Relaxed structures: R-3m Bi2Te2S(0001) on Fd-3m Si(111)

7 cells of Bi2Te2S(0001) on 9 of Si(111), with [1-540] along [10-1]; the film is strained by +2.2% and +2.2% in the plane and −3.0% along its normal. The learned potential PET-MAD placed the film on the substrate, for up to three pairs of terminations. DFT then relaxed up to 6 Å on each side of the interface, with the rest of the substrate held and the rest of the film rigid, and the same atoms of each slab alone.

The interface (42 Bi, 9 H, 21 S, 144 Si and 42 Te atoms), relaxed in r2SCAN+rVV10:
258
Lattice="11.5209 0 0 -5.7604 9.9774 0 0 0 67.2" pbc="T T F"
H 0.012 0.006 6.941
H 3.852 0.006 6.941
H 7.692 0.006 6.941
H -1.909 3.332 6.941
H 1.932 3.332 6.941
H 5.772 3.332 6.941
H -3.829 6.657 6.941
H 0.012 6.657 6.941
H 3.852 6.657 6.941
Si 0.009 0.004 8.435
Si 3.849 0.004 8.435
Si 7.689 0.004 8.435
Si -1.911 3.33 8.435
Si 1.929 3.33 8.435
Si 5.769 3.33 8.435
Si -3.832 6.656 8.435
Si 0.009 6.656 8.435
Si 3.849 6.656 8.435
Si 1.928 1.111 9.191
Si 5.768 1.111 9.191
Si 9.608 1.111 9.191
Si 0.008 4.437 9.191
Si 3.848 4.437 9.191
Si 7.688 4.437 9.191
Si -1.912 7.763 9.191
Si 1.928 7.763 9.191
Si 5.768 7.763 9.191
Si 1.929 1.112 11.54
Si 5.77 1.112 11.54
Si 9.61 1.112 11.54
Si 0.009 4.438 11.54
Si 3.85 4.438 11.54
Si 7.69 4.438 11.54
Si -1.911 7.764 11.54
Si 1.929 7.764 11.54
Si 5.77 7.764 11.54
Si 0.01 2.22 12.32
Si 3.85 2.22 12.32
Si 7.69 2.22 12.32
Si -1.91 5.546 12.32
Si 1.93 5.546 12.32
Si 5.77 5.546 12.32
Si -3.831 8.872 12.32
Si 0.01 8.872 12.32
Si 3.85 8.872 12.32
Si 0 2.217 14.667
Si 3.84 2.217 14.667
Si 7.681 2.217 14.667
Si -1.92 5.543 14.667
Si 1.92 5.543 14.667
Si 5.76 5.543 14.667
Si -3.84 8.869 14.667
Si 0 8.869 14.667
Si 3.84 8.869 14.667
Si 0 0 15.45
Si 3.84 0 15.45
Si 7.681 0 15.45
Si -1.92 3.326 15.45
Si 1.92 3.326 15.45
Si 5.76 3.326 15.45
Si -3.84 6.652 15.45
Si 0 6.652 15.45
Si 3.84 6.652 15.45
Si 0 0 17.802
Si 3.84 0 17.802
Si 7.681 0 17.802
Si -1.92 3.326 17.802
Si 1.92 3.326 17.802
Si 5.76 3.326 17.802
Si -3.84 6.652 17.802
Si 0 6.652 17.802
Si 3.84 6.652 17.802
Si 1.92 1.109 18.586
Si 5.76 1.109 18.586
Si 9.601 1.109 18.586
Si 0 4.434 18.586
Si 3.84 4.434 18.586
Si 7.681 4.434 18.586
Si -1.92 7.76 18.586
Si 1.92 7.76 18.586
Si 5.76 7.76 18.586
Si 1.92 1.109 20.938
Si 5.76 1.109 20.938
Si 9.601 1.109 20.938
Si 0 4.434 20.938
Si 3.84 4.434 20.938
Si 7.681 4.434 20.938
Si -1.92 7.76 20.938
Si 1.92 7.76 20.938
Si 5.76 7.76 20.938
Si 0 2.217 21.722
Si 3.84 2.217 21.722
Si 7.681 2.217 21.722
Si -1.92 5.543 21.722
Si 1.92 5.543 21.722
Si 5.76 5.543 21.722
Si -3.84 8.869 21.722
Si 0 8.869 21.722
Si 3.84 8.869 21.722
Si 0 2.217 24.073
Si 3.84 2.217 24.073
Si 7.681 2.217 24.073
Si -1.92 5.543 24.073
Si 1.92 5.543 24.073
Si 5.76 5.543 24.073
Si -3.84 8.869 24.073
Si 0 8.869 24.073
Si 3.84 8.869 24.073
Si 0 0 24.857
Si 3.84 0 24.857
Si 7.681 0 24.857
Si -1.92 3.326 24.857
Si 1.92 3.326 24.857
Si 5.76 3.326 24.857
Si -3.84 6.652 24.857
Si 0 6.652 24.857
Si 3.84 6.652 24.857
Si 0.025 0.004 27.21
Si 7.693 0.03 27.215
Si -1.925 3.344 27.217
Si 1.912 3.319 27.217
Si 5.731 3.325 27.215
Si 7.664 6.63 27.211
Si 0.011 6.65 27.217
Si 3.823 6.676 27.211
Si -1.904 9.955 27.214
Si 1.954 1.101 28
Si 5.759 1.11 28.002
Si 9.636 1.13 27.982
Si 0 4.437 28.035
Si 7.652 4.413 28.006
Si 3.808 4.46 27.984
Si -1.929 7.723 27.979
Si 1.907 7.8 28.005
Si 5.756 7.765 27.985
Si 9.616 1.11 30.333
Si 3.851 4.463 30.334
Si -1.951 7.749 30.332
Si 5.752 7.761 30.334
Si 2.009 1.063 30.363
Si 5.766 1.114 30.355
Si 0.002 4.439 30.436
Si 7.585 4.39 30.366
Si 1.917 7.863 30.37
Si 0.076 2.175 31.073
Si -2 5.502 31.069
Si 1.93 5.629 31.072
Si -3.85 8.827 31.134
Si -0.075 8.883 31.143
Si 3.873 8.906 31.138
Si 7.7 2.166 31.167
Si 3.886 2.268 31.152
Si 5.72 5.574 31.168
Te 8.213 0.61 33.549
Te 5.017 3.421 33.538
Te -1.581 9.239 33.547
Te 0.639 1.873 33.598
Te -2.487 5.185 33.605
Te 1.948 6.228 33.603
Te 5.812 7.745 33.812
Bi 5.803 1.101 35.335
Bi 9.787 2.604 35.344
Bi 2.517 3.8 35.338
Bi -0.653 6.878 35.341
Bi 6.381 5.41 35.568
Bi 3.489 8.425 35.58
Bi -4.001 9.416 35.608
S 10.515 0.475 36.927
S 0.035 4.429 36.939
S 4 5.505 36.929
S -2.867 7.316 36.936
S 3.333 1.615 37.114
S 7.481 2.976 37.11
S 0.836 8.675 37.103
Bi 8.275 0.628 38.752
Bi 0.869 2.053 38.752
Bi 4.984 3.479 38.752
Bi -2.423 4.904 38.752
Bi 1.692 6.33 38.752
Bi 5.806 7.755 38.752
Bi -1.6 9.18 38.752
Te 5.805 1.104 40.481
Te 9.92 2.529 40.481
Te 2.513 3.955 40.481
Te 6.628 5.38 40.481
Te -0.778 6.805 40.481
Te 3.336 8.23 40.481
Te -4.07 9.656 40.481
Te 10.745 0.152 43.525
Te 3.339 1.578 43.525
Te 7.453 3.003 43.525
Te 0.047 4.428 43.525
Te 4.162 5.854 43.525
Te -3.245 7.279 43.525
Te 0.87 8.705 43.525
Bi 8.278 0.628 45.255
Bi 0.871 2.053 45.255
Bi 4.986 3.478 45.255
Bi -2.42 4.904 45.255
Bi 1.694 6.329 45.255
Bi 5.809 7.754 45.255
Bi -1.597 9.18 45.255
S 5.806 1.103 46.944
S 9.921 2.529 46.944
S 2.514 3.954 46.944
S 6.629 5.38 46.944
S -0.777 6.805 46.944
S 3.337 8.23 46.944
S -4.069 9.655 46.944
Bi 10.744 0.153 48.635
Bi 3.338 1.578 48.635
Bi 7.452 3.004 48.635
Bi 0.046 4.429 48.635
Bi 4.161 5.854 48.635
Bi -3.246 7.28 48.635
Bi 0.869 8.705 48.635
Te 8.274 0.629 50.364
Te 0.868 2.054 50.364
Te 4.982 3.479 50.364
Te -2.424 4.905 50.364
Te 1.69 6.33 50.364
Te 5.805 7.755 50.364
Te -1.601 9.181 50.364
Te 5.808 1.103 53.409
Te 9.922 2.528 53.409
Te 2.516 3.953 53.409
Te 6.63 5.379 53.409
Te -0.776 6.804 53.409
Te 3.339 8.229 53.409
Te -4.067 9.655 53.409
Bi 10.746 0.152 55.138
Bi 3.34 1.578 55.138
Bi 7.455 3.003 55.138
Bi 0.049 4.428 55.138
Bi 4.163 5.854 55.138
Bi -3.243 7.279 55.138
Bi 0.871 8.704 55.138
S 8.275 0.634 56.817
S 0.869 2.059 56.817
S 4.984 3.484 56.817
S -2.423 4.91 56.817
S 1.692 6.335 56.817
S 5.807 7.76 56.817
S -1.6 9.186 56.817
Bi 5.804 1.11 58.52
Bi 9.919 2.535 58.52
Bi 2.513 3.961 58.52
Bi 6.627 5.386 58.52
Bi -0.779 6.812 58.52
Bi 3.336 8.237 58.52
Bi -4.071 9.662 58.52
Te 10.743 0.16 60.243
Te 3.337 1.585 60.243
Te 7.452 3.011 60.243
Te 0.046 4.436 60.243
Te 4.16 5.862 60.243
Te -3.246 7.287 60.243
Te 0.868 8.712 60.243

The strained slab of R-3m Bi2Te2S(0001) alone (42 Bi, 21 S and 42 Te atoms), relaxed in r2SCAN+rVV10:
105
Lattice="11.5209 0 0 -5.7604 9.9774 0 0 0 40.32" pbc="T T F"
Te 8.277 0.635 6.864
Te 0.868 2.063 6.861
Te 4.983 3.488 6.863
Te -2.427 4.917 6.862
Te 1.689 6.336 6.86
Te 5.806 7.765 6.86
Te -1.603 9.195 6.863
Bi 5.806 1.113 8.584
Bi 9.918 2.542 8.584
Bi 2.511 3.966 8.584
Bi 6.627 5.392 8.584
Bi -0.78 6.818 8.583
Bi 3.336 8.238 8.581
Bi -4.073 9.669 8.584
S 10.74 0.159 10.287
S 3.336 1.589 10.289
S 7.449 3.011 10.286
S 0.044 4.437 10.288
S 4.156 5.863 10.289
S -3.249 7.288 10.287
S 0.867 8.711 10.288
Bi 8.27 0.632 11.968
Bi 0.863 2.057 11.968
Bi 4.978 3.483 11.968
Bi -2.428 4.908 11.968
Bi 1.686 6.333 11.968
Bi 5.801 7.759 11.968
Bi -1.605 9.184 11.968
Te 5.8 1.108 13.697
Te 9.914 2.533 13.697
Te 2.508 3.958 13.697
Te 6.622 5.384 13.697
Te -0.784 6.809 13.697
Te 3.331 8.234 13.697
Te -4.075 9.66 13.697
Te 10.739 0.156 16.742
Te 3.333 1.582 16.742
Te 7.448 3.007 16.742
Te 0.042 4.432 16.742
Te 4.156 5.858 16.742
Te -3.25 7.283 16.742
Te 0.865 8.708 16.742
Bi 8.272 0.631 18.472
Bi 0.866 2.057 18.472
Bi 4.981 3.482 18.472
Bi -2.426 4.907 18.472
Bi 1.689 6.333 18.472
Bi 5.803 7.758 18.472
Bi -1.603 9.183 18.472
S 5.8 1.107 20.161
S 9.915 2.533 20.161
S 2.509 3.958 20.161
S 6.623 5.383 20.161
S -0.783 6.809 20.161
S 3.332 8.234 20.161
S -4.075 9.659 20.161
Bi 10.739 0.157 21.852
Bi 3.332 1.582 21.852
Bi 7.447 3.007 21.852
Bi 0.041 4.433 21.852
Bi 4.155 5.858 21.852
Bi -3.251 7.284 21.852
Bi 0.863 8.709 21.852
Te 8.268 0.632 23.581
Te 0.862 2.058 23.581
Te 4.977 3.483 23.581
Te -2.43 4.909 23.581
Te 1.685 6.334 23.581
Te 5.8 7.759 23.581
Te -1.607 9.185 23.581
Te 5.802 1.107 26.625
Te 9.917 2.532 26.625
Te 2.51 3.957 26.625
Te 6.625 5.383 26.625
Te -0.781 6.808 26.625
Te 3.333 8.233 26.625
Te -4.073 9.659 26.625
Bi 10.741 0.156 28.355
Bi 3.335 1.582 28.355
Bi 7.449 3.007 28.355
Bi 0.043 4.432 28.355
Bi 4.158 5.858 28.355
Bi -3.249 7.283 28.355
Bi 0.866 8.708 28.355
S 8.27 0.637 30.034
S 0.863 2.063 30.034
S 4.978 3.488 30.034
S -2.428 4.913 30.034
S 1.686 6.339 30.034
S 5.801 7.764 30.034
S -1.605 9.19 30.034
Bi 5.799 1.114 31.737
Bi 9.914 2.539 31.737
Bi 2.507 3.965 31.737
Bi 6.622 5.39 31.737
Bi -0.784 6.815 31.737
Bi 3.33 8.241 31.737
Bi -4.076 9.666 31.737
Te 10.738 0.164 33.46
Te 3.332 1.589 33.46
Te 7.446 3.015 33.46
Te 0.04 4.44 33.46
Te 4.155 5.865 33.46
Te -3.252 7.291 33.46
Te 0.863 8.716 33.46
